Relaxed point defects in Ag2GeTe2S (Cmc21)

Each is one defect in a periodic cell, named by the atoms that it adds and removes. Nearby atoms may have rearranged, and its site needn't be the most stable one. Unless it was free, the lattice is the bulk crystal's, which may come from another functional.

One interstitial Ni atom (Ag16Ge8NiS8Te16, charge +2, atomic moments summing to 1.6 μB), loosely relaxed in r2SCAN+rVV10:
49
Lattice="0 -7.3516 6.824 0 -7.3516 -6.824 13.1022 0 0" pbc="T T T"
Ni 3.087 -7.918 -5.425
S 6.665 -6.266 -4.464
Te 8.692 -9.632 -4.12
Te 10.96 -5.963 -4.093
Te 2.299 -5.882 -4.077
Te 4.371 -9.539 -4.002
Ag 11.266 -8.602 -3.396
Ge 6.616 -8.333 -3.444
Ge 0.001 -4.789 -3.428
Ag 8.415 -4.829 -3.354
Ag 1.579 -8.485 -3.263
Ag 4.976 -4.855 -3.313
S 13.093 -12.048 -0.952
S 6.566 -8.317 -1.036
S 13.074 -4.716 -1.012
Te 4.423 -12.392 -0.74
Te 8.71 -12.373 -0.712
Te 10.954 -8.768 -0.683
Te 4.408 -5.039 -0.656
Te 8.705 -5.014 -0.652
Te 2.076 -1.419 -0.724
Te 10.932 -1.385 -0.708
Te 2.143 -8.735 -0.639
Ge 6.576 -13.571 -0.05
Ag 1.817 -13.417 0.02
Ag 11.232 -13.441 0.011
Ge 13.097 -9.938 0.04
Ag 4.771 -9.746 -0.035
Ag 8.349 -9.74 -0.015
Ge 6.568 -6.229 -0.005
Ag 1.805 -6.077 -0.009
Ag 11.257 -6.119 0.002
Ge 13.01 -2.645 0.03
Ag 4.701 -2.397 0.046
Ag 8.336 -2.353 -0.004
S 0.061 -10.014 2.431
S 6.569 -6.29 2.398
S 13.066 -2.675 2.434
Te 4.477 -9.641 2.692
Te 8.723 -9.562 2.685
Te 10.972 -5.995 2.73
Te 2.136 -5.899 2.703
Ag 1.962 -8.566 3.271
Ag 11.325 -8.635 3.42
Ge 6.582 -8.386 3.401
Ag 4.69 -4.95 3.369
Ag 8.429 -4.933 3.392
Ge 13.081 -4.769 3.44
S 6.516 -8.333 5.81

One interstitial Ni atom (Ag16Ge8NiS8Te16, charge +4), relaxed in r2SCAN+rVV10:
49
Lattice="0 -7.3516 6.824 0 -7.3516 -6.824 13.1022 0 0" pbc="T T T"
S 6.539 -6.057 -4.247
Te 2.132 -5.94 -4.134
Te 10.9 -5.915 -4.135
Te 4.319 -9.545 -3.971
Te 8.774 -9.496 -4.012
Ag 1.595 -8.52 -3.384
Ag 11.489 -8.453 -3.373
Ge 6.544 -8.185 -3.364
Ag 4.548 -4.688 -3.417
Ge 13.07 -4.741 -3.447
Ag 8.485 -4.694 -3.334
S 0.009 -12.084 -1.017
S 6.553 -8.354 -0.994
S 13.093 -4.725 -1.03
Te 4.328 -5.094 -0.753
Te 2.08 -1.35 -0.799
Te 11.002 -1.333 -0.779
Te 4.438 -12.568 -0.747
Te 8.655 -12.501 -0.728
Te 10.954 -8.751 -0.726
Te 2.132 -8.75 -0.714
Te 8.794 -5.143 -0.689
S 6.581 -1.231 -0.322
Ag 4.666 -9.895 -0.213
Ag 8.43 -9.849 -0.137
Ag 1.854 -13.435 -0.004
Ag 11.237 -13.399 -0.007
Ge 13.095 -9.999 -0.018
Ge 6.539 -6.201 -0.036
Ag 1.783 -6.126 0.033
Ge 13.096 -2.64 -0.034
Ag 11.372 -6.155 0.096
Ag 4.357 -2.493 0.089
Ag 8.752 -2.54 0.072
Ge 6.558 -13.688 0.228
Ni 6.543 -2.298 1.599
S 6.536 -6.257 2.323
S 13.049 -9.996 2.378
S 13.044 -2.702 2.354
Te 4.387 -9.502 2.507
Te 8.653 -9.51 2.57
Te 2.161 -5.944 2.72
Te 10.86 -5.929 2.76
Ag 1.846 -8.625 3.303
Ag 11.193 -8.593 3.333
Ge 6.508 -8.347 3.405
Ag 4.727 -4.866 3.382
Ag 8.257 -4.774 3.403
Ge 13.07 -4.795 3.388

One interstitial Ni atom (Ag16Ge8NiS8Te16), loosely relaxed in r2SCAN+rVV10:
49
Lattice="0 -7.3516 6.824 0 -7.3516 -6.824 13.1022 0 0" pbc="T T T"
Ni 6.057 -7.895 -5.766
Te 4.544 -9.514 -4.226
Te 2.145 -5.948 -4.168
S 6.518 -6.46 -4.139
Te 10.962 -5.968 -4.1
Te 8.693 -9.659 -3.97
Ag 1.934 -8.631 -3.494
Ag 11.297 -8.632 -3.471
Ge 0.007 -4.762 -3.459
Ag 8.406 -5.011 -3.351
Ag 4.677 -5.042 -3.28
Ge 6.604 -8.451 -3.096
Te 4.398 -12.292 -0.961
S 13.075 -12.05 -0.998
S 13.084 -4.661 -1.049
Te 2.116 -8.728 -0.761
Te 8.724 -12.38 -0.664
Te 11.014 -8.688 -0.735
S 6.575 -8.434 -0.723
Te 4.348 -5.175 -0.561
Te 8.661 -5.008 -0.599
Te 2.145 -1.352 -0.633
Te 10.933 -1.435 -0.648
Ag 4.726 -2.474 -0.287
Ge 6.507 -13.506 -0.245
Ag 1.947 -13.336 -0.096
Ag 11.267 -13.479 -0.004
Ge 0.003 -9.94 -0.01
Ag 4.595 -9.751 0.038
Ag 8.568 -9.745 0.049
Ag 1.657 -6.141 0.005
Ag 11.259 -6.042 -0.019
Ge 0.004 -2.583 0.005
Ge 6.563 -6.269 0.091
Ag 8.279 -2.341 0.172
S 13.081 -9.995 2.407
S 6.555 -6.377 2.448
S 0.043 -2.675 2.41
Te 2.091 -6.015 2.699
Te 10.965 -5.993 2.714
Te 4.326 -9.77 2.758
Te 8.683 -9.707 2.783
Ag 4.647 -4.86 3.112
Ge 6.478 -8.549 3.306
Ag 11.24 -8.634 3.449
Ag 8.421 -4.996 3.418
Ge 13.087 -4.775 3.414
Ag 1.814 -8.646 3.462
S 6.665 -8.332 5.689

One interstitial Ni atom (Ag16Ge8NiS8Te16, charge +1, atomic moments summing to 0.9 μB), loosely relaxed in r2SCAN+rVV10:
49
Lattice="0 -7.3516 6.824 0 -7.3516 -6.824 13.1022 0 0" pbc="T T T"
Ni 3.007 -7.945 -5.415
S 6.681 -6.264 -4.469
Te 8.679 -9.616 -4.123
Te 10.966 -5.988 -4.081
Te 4.381 -9.492 -4.037
Te 2.393 -5.949 -3.987
Ge 0.056 -4.855 -3.514
Ag 11.262 -8.624 -3.378
Ge 6.609 -8.32 -3.424
Ag 1.489 -8.559 -3.271
Ag 5.082 -4.793 -3.277
Ag 8.422 -4.835 -3.346
S 13.086 -4.721 -1.069
S 6.571 -8.278 -1.006
S 13.098 -12.068 -0.947
Te 4.427 -12.361 -0.758
Te 8.711 -12.365 -0.683
Te 2.142 -8.759 -0.651
Te 10.961 -8.778 -0.664
Te 2.029 -1.379 -0.749
Te 10.933 -1.394 -0.716
Te 4.435 -5.029 -0.641
Te 8.727 -5.003 -0.634
Ge 6.566 -13.55 -0.055
Ag 1.8 -6.092 -0.058
Ag 11.241 -13.457 0.023
Ge 0 -9.954 0.04
Ag 4.78 -9.726 -0.033
Ag 8.333 -9.726 -0.005
Ge 6.591 -6.205 0.039
Ag 11.292 -6.116 -0.005
Ge 13.009 -2.67 -0.012
Ag 4.625 -2.37 0.025
Ag 8.326 -2.341 -0.02
Ag 1.853 -13.355 0.079
S 0.051 -10.041 2.409
S 6.589 -6.249 2.442
S 13.011 -2.721 2.4
Te 4.468 -9.617 2.7
Te 8.688 -9.555 2.704
Te 10.986 -6.034 2.734
Te 2.134 -5.918 2.664
Ag 1.93 -8.576 3.258
Ag 4.657 -4.911 3.336
Ag 11.312 -8.679 3.405
Ge 6.564 -8.356 3.421
Ag 8.482 -4.909 3.417
Ge 13.089 -4.796 3.436
S 6.495 -8.319 5.816

One interstitial Ni atom (Ag16Ge8NiS8Te16, charge +3, atomic moments summing to 0.9 μB), loosely relaxed in r2SCAN+rVV10:
49
Lattice="0 -7.3516 6.824 0 -7.3516 -6.824 13.1022 0 0" pbc="T T T"
S 6.533 -6.08 -4.245
Te 2.134 -5.945 -4.151
Te 10.916 -5.941 -4.127
Te 4.344 -9.564 -3.932
Te 8.745 -9.532 -3.936
Ge 13.075 -4.755 -3.453
Ag 1.602 -8.52 -3.39
Ag 11.487 -8.493 -3.374
Ge 6.547 -8.201 -3.363
Ag 4.55 -4.702 -3.407
Ag 8.488 -4.718 -3.343
S 13.098 -12.065 -1.029
S 6.548 -8.311 -0.986
S 13.089 -4.716 -1.04
Te 2.07 -1.347 -0.816
Te 11.014 -1.332 -0.803
Te 4.427 -12.553 -0.72
Te 8.64 -12.497 -0.685
Te 2.118 -8.737 -0.716
Te 10.964 -8.731 -0.713
Te 4.329 -5.073 -0.734
Te 8.753 -5.089 -0.676
S 6.581 -1.197 -0.374
Ag 4.662 -9.865 -0.25
Ag 8.428 -9.818 -0.172
Ag 1.832 -13.432 -0.023
Ag 11.24 -13.402 -0.011
Ge 13.091 -9.988 -0.011
Ge 6.532 -6.181 -0.012
Ag 1.783 -6.105 0.03
Ge 13.093 -2.632 -0.044
Ag 11.335 -6.11 0.076
Ag 4.352 -2.467 0.094
Ag 8.766 -2.484 0.107
Ge 6.543 -13.68 0.225
Ni 6.545 -2.307 1.572
S 6.54 -6.267 2.338
S 13.066 -2.709 2.343
S 13.065 -10.006 2.382
Te 4.415 -9.522 2.491
Te 8.632 -9.533 2.552
Te 2.166 -5.948 2.719
Te 10.879 -5.939 2.758
Ag 1.886 -8.646 3.277
Ag 11.171 -8.627 3.3
Ge 6.511 -8.36 3.435
Ag 4.736 -4.899 3.399
Ag 8.293 -4.854 3.432
Ge 13.076 -4.799 3.383
